Relaxed structures: P-3m1 CaO2H2(0001) on P-3m1 ZrS2(0001)

1 cell of CaO2H2(0001) on 1 of ZrS2(0001), with [2-1-10] along [11-20]; the film is strained by +2.9% and +2.9% in the plane and −2.3% along its normal. The learned potential PET-MAD placed the film on the substrate, for up to three pairs of terminations. DFT then relaxed up to 6 Å on each side of the interface, with the rest of the substrate held and the rest of the film rigid, and the same atoms of each slab alone.

The interface (4 Ca, 8 H, 8 O, 8 S and 4 Zr atoms), relaxed in r2SCAN+rVV10:
32
Lattice="3.6779 0 0 -1.8389 3.1851 0 0 0 53.76" pbc="T T F"
S 1.838 1.054 6.7
Zr 1.835 3.173 8.139
S 0 2.119 9.572
S 1.839 1.062 12.494
Zr 0 0 13.935
S 0 2.123 15.376
S 1.839 1.062 18.351
Zr 0 0 19.791
S 0 2.123 21.232
S 1.846 1.05 24.211
Zr 1.845 3.173 25.648
S 0.006 2.112 27.092
H 1.854 1.027 28.966
O 1.855 1.029 29.925
Ca 0.016 2.09 31.009
O 1.855 3.151 32.115
H 1.859 3.146 33.08
H 1.862 1.015 33.61
O 1.859 1.014 34.574
Ca 0.02 2.075 35.681
O 1.859 3.137 36.788
H 1.858 3.136 37.755
H 1.858 1.013 38.226
O 1.859 1.014 39.193
Ca 0.02 2.075 40.3
O 1.859 3.137 41.408
H 1.855 3.136 42.37
H 1.856 0.999 42.913
O 1.861 1.003 43.875
Ca 0.022 2.065 44.978
O 1.86 3.127 46.073
H 1.862 3.122 47.031

The strained slab of P-3m1 CaO2H2(0001) alone (4 Ca, 8 H and 8 O atoms), relaxed in r2SCAN+rVV10:
20
Lattice="3.6779 0 0 -1.8389 3.1851 0 0 0 32" pbc="T T F"
H 1.862 1.013 6.947
O 1.862 1.018 7.906
Ca 0.023 2.079 9.001
O 1.862 3.14 10.106
H 1.862 3.136 11.07
H 1.861 1.009 11.619
O 1.86 1.008 12.583
Ca 0.02 2.07 13.69
O 1.86 3.132 14.797
H 1.859 3.131 15.764
H 1.859 1.008 16.235
O 1.86 1.008 17.202
Ca 0.02 2.07 18.309
O 1.86 3.132 19.417
H 1.856 3.131 20.379
H 1.856 0.994 20.922
O 1.862 0.998 21.884
Ca 0.023 2.06 22.987
O 1.861 3.122 24.082
H 1.862 3.117 25.04
